Relaxed structures: Sn(100) on MoC(10−10) (tungsten carbide structure)

The metal film is strained to fit the substrate, and the learned potential PET-MAD placed it. DFT then relaxed the substrate's upper half and the film's two nearest planes, with the rest of the film rigid.

The strained film alone (32 Sn atoms), relaxed in r2SCAN+rVV10:
32
Lattice="-2.906 -5.6298 0 11.6238 -2.8149 0 0 0 30.479" pbc="T T F"
Sn 6.579 -6.79 16.065
Sn -2.035 -4.506 16.061
Sn 4.485 -4.527 16.063
Sn 1.498 -3.981 16.067
Sn 8.032 -3.981 16.063
Sn -0.582 -1.697 16.082
Sn 5.954 -1.719 16.09
Sn 2.937 -1.165 16.072
Sn 6.588 -6.763 19.015
Sn -2.051 -4.553 19.012
Sn 4.489 -4.558 19.011
Sn 1.504 -3.947 19.013
Sn 8.045 -3.949 19.02
Sn -0.595 -1.743 19.008
Sn 5.94 -1.749 19.011
Sn 2.958 -1.127 19.02
Sn 6.263 -7.421 21.977
Sn 3.357 -6.717 21.977
Sn 1.177 -4.606 21.977
Sn 7.716 -4.606 21.977
Sn -1.729 -3.903 21.977
Sn 4.81 -3.903 21.977
Sn 2.63 -1.791 21.977
Sn -0.276 -1.088 21.977
Sn 6.626 -6.717 24.91
Sn -2.092 -4.606 24.91
Sn 4.447 -4.606 24.91
Sn 1.54 -3.903 24.91
Sn 8.079 -3.903 24.91
Sn -0.639 -1.791 24.91
Sn 5.9 -1.791 24.91
Sn 2.993 -1.088 24.91

The substrate's slab alone (36 C and 36 Mo atoms), relaxed in r2SCAN+rVV10:
72
Lattice="-2.906 -5.6298 0 11.6238 -2.8149 0 0 0 30.479" pbc="T T F"
C -2.902 -5.629 5.5
C 0.004 -5.629 5.5
C 2.91 -5.629 5.5
C 5.816 -5.629 5.5
C 8.722 -5.629 5.5
C 0.004 -2.814 5.5
C 2.91 -2.814 5.5
C 5.816 -2.814 5.5
C 8.722 -2.814 5.5
Mo 4.364 -7.036 5.885
Mo 7.27 -7.036 5.885
Mo -1.448 -4.221 5.885
Mo 1.458 -4.221 5.885
Mo 4.364 -4.221 5.885
Mo 7.27 -4.221 5.885
Mo 10.175 -4.221 5.885
Mo 1.458 -1.406 5.885
Mo 4.364 -1.406 5.885
Mo 0 -5.63 8.004
Mo 2.906 -5.63 8.004
Mo 5.812 -5.63 8.004
Mo 8.718 -5.63 8.004
Mo 0 -2.815 8.004
Mo 2.906 -2.815 8.004
Mo 5.812 -2.815 8.004
Mo 8.718 -2.815 8.004
Mo 0 0 8.004
C 4.359 -7.037 8.832
C 7.265 -7.037 8.832
C -1.453 -4.222 8.832
C 1.453 -4.222 8.832
C 4.359 -4.222 8.832
C 7.265 -4.222 8.832
C 10.171 -4.222 8.832
C 1.453 -1.407 8.832
C 4.359 -1.407 8.832
Mo -1.453 -5.63 10.524
Mo 1.453 -5.63 10.524
Mo 4.359 -5.63 10.524
Mo 7.265 -5.63 10.524
Mo -1.453 -2.816 10.524
Mo 1.453 -2.816 10.524
Mo 4.359 -2.816 10.524
Mo 7.265 -2.816 10.524
Mo 10.171 -2.816 10.524
C 5.812 -7.038 11.347
C 8.718 -7.038 11.347
C 0 -4.223 11.347
C 2.906 -4.223 11.347
C 5.812 -4.223 11.347
C 8.718 -4.223 11.347
C 0 -1.408 11.347
C 2.906 -1.408 11.347
C 5.812 -1.408 11.347
Mo 0 -5.631 13.061
Mo 2.906 -5.631 13.061
Mo 5.812 -5.631 13.061
Mo 8.718 -5.631 13.061
Mo 0 -2.816 13.061
Mo 2.906 -2.816 13.061
Mo 5.812 -2.816 13.061
Mo 8.718 -2.816 13.061
Mo 0 -0.001 13.061
C 4.359 -7.038 13.656
C 7.265 -7.038 13.656
C -1.453 -4.223 13.656
C 1.453 -4.223 13.656
C 4.359 -4.224 13.656
C 7.265 -4.223 13.656
C 10.171 -4.223 13.657
C 1.453 -1.409 13.656
C 4.359 -1.409 13.656

The strained film alone (32 Sn atoms), relaxed in r2SCAN+rVV10:
32
Lattice="-2.906 -5.6298 0 11.6238 -2.8149 0 0 0 30.479" pbc="T T F"
Sn 6.237 -7.793 15.983
Sn 3.363 -6.976 15.989
Sn 1.151 -4.978 15.983
Sn 7.69 -4.978 15.983
Sn -1.722 -4.162 15.989
Sn 4.816 -4.162 15.989
Sn 2.604 -2.163 15.983
Sn -0.269 -1.347 15.989
Sn 6.608 -7.031 18.828
Sn -2.09 -4.921 18.833
Sn 4.449 -4.922 18.833
Sn 1.522 -4.216 18.828
Sn 8.061 -4.216 18.828
Sn -0.637 -2.107 18.833
Sn 5.902 -2.107 18.833
Sn 2.975 -1.401 18.828
Sn 6.253 -7.736 21.796
Sn 3.347 -7.033 21.796
Sn 1.168 -4.922 21.796
Sn 7.706 -4.922 21.796
Sn -1.738 -4.218 21.796
Sn 4.8 -4.218 21.796
Sn 2.621 -2.107 21.796
Sn -0.285 -1.403 21.796
Sn 6.617 -7.033 24.73
Sn -2.101 -4.921 24.73
Sn 4.437 -4.922 24.73
Sn 1.531 -4.218 24.73
Sn 8.07 -4.218 24.73
Sn -0.648 -2.107 24.73
Sn 5.89 -2.107 24.73
Sn 2.984 -1.403 24.73
